Relaxed structures: R-3m PtCoO2(0001) on Pnma CaZrO3(010)

14 cells of PtCoO2(0001) on 3 of CaZrO3(010), with [1-210] along [001]; the film is strained by +4.5% and −4.0% in the plane and +0.2% along its normal. The learned potential PET-MAD placed the film on the substrate, for up to three pairs of terminations. DFT then relaxed up to 6 Å on each side of the interface, with the rest of the substrate held and the rest of the film rigid, and the same atoms of each slab alone.

The strained slab of R-3m PtCoO2(0001) alone (28 Co, 56 O and 28 Pt atoms), relaxed in r2SCAN+rVV10:
112
Lattice="5.572 0 0 0 17.2966 0 0 0 23.04" pbc="T T F"
O 2.174 2.159 6.575
O 4.96 2.159 6.575
O 0.582 4.63 6.575
O 3.368 4.63 6.575
O 1.776 7.101 6.575
O 4.562 7.101 6.575
O 0.184 9.572 6.575
O 2.97 9.572 6.575
O 1.378 12.043 6.575
O 4.164 12.043 6.575
O 2.572 14.514 6.575
O 5.358 14.514 6.575
O 0.98 16.985 6.575
O 3.766 16.985 6.575
Co 0.823 1.325 7.46
Co 3.608 1.325 7.46
Co 2.017 3.796 7.46
Co 4.803 3.796 7.46
Co 0.424 6.267 7.46
Co 3.21 6.267 7.46
Co 1.618 8.738 7.46
Co 4.404 8.738 7.46
Co 0.026 11.209 7.46
Co 2.812 11.209 7.46
Co 1.22 13.68 7.46
Co 4.006 13.68 7.46
Co 2.414 16.151 7.46
Co 5.2 16.151 7.46
O 2.24 0.485 8.465
O 5.027 0.486 8.465
O 0.648 2.956 8.465
O 3.434 2.956 8.465
O 1.842 5.427 8.465
O 4.628 5.427 8.465
O 0.25 7.898 8.465
O 3.036 7.898 8.465
O 1.444 10.369 8.465
O 4.23 10.369 8.465
O 2.638 12.84 8.465
O 5.424 12.84 8.465
O 1.046 15.311 8.465
O 3.832 15.311 8.465
Pt 2.251 0.49 10.444
Pt 5.037 0.49 10.445
Pt 0.659 2.961 10.444
Pt 3.445 2.961 10.444
Pt 1.853 5.432 10.444
Pt 4.639 5.432 10.444
Pt 0.261 7.903 10.444
Pt 3.047 7.903 10.444
Pt 1.455 10.374 10.445
Pt 4.241 10.374 10.444
Pt 2.649 12.845 10.444
Pt 5.435 12.845 10.444
Pt 1.057 15.316 10.444
Pt 3.843 15.316 10.445
O 2.256 0.491 12.45
O 5.042 0.491 12.45
O 0.664 2.962 12.45
O 3.45 2.962 12.45
O 1.858 5.433 12.45
O 4.644 5.433 12.45
O 0.266 7.904 12.45
O 3.052 7.904 12.45
O 1.46 10.374 12.45
O 4.246 10.374 12.45
O 2.654 12.845 12.45
O 5.44 12.845 12.45
O 1.062 15.316 12.45
O 3.848 15.316 12.45
Co 2.085 2.122 13.412
Co 4.871 2.122 13.412
Co 0.493 4.593 13.412
Co 3.279 4.593 13.412
Co 1.687 7.064 13.412
Co 4.473 7.064 13.412
Co 0.095 9.535 13.412
Co 2.881 9.535 13.412
Co 1.289 12.006 13.412
Co 4.075 12.006 13.412
Co 2.483 14.477 13.412
Co 5.269 14.477 13.412
Co 0.891 16.948 13.412
Co 3.677 16.948 13.412
O 0.723 1.284 14.351
O 3.509 1.284 14.351
O 1.917 3.755 14.351
O 4.703 3.755 14.351
O 0.325 6.226 14.351
O 3.111 6.226 14.351
O 1.519 8.696 14.351
O 4.305 8.696 14.351
O 2.713 11.167 14.351
O 5.498 11.167 14.351
O 1.121 13.638 14.351
O 3.907 13.638 14.351
O 2.315 16.109 14.351
O 5.101 16.109 14.351
Pt 0.74 1.307 16.445
Pt 3.526 1.307 16.445
Pt 1.934 3.778 16.445
Pt 4.72 3.778 16.445
Pt 0.342 6.249 16.445
Pt 3.128 6.249 16.445
Pt 1.536 8.72 16.445
Pt 4.322 8.72 16.445
Pt 2.73 11.191 16.445
Pt 5.516 11.191 16.445
Pt 1.138 13.661 16.445
Pt 3.924 13.661 16.445
Pt 2.332 16.132 16.445
Pt 5.118 16.132 16.445
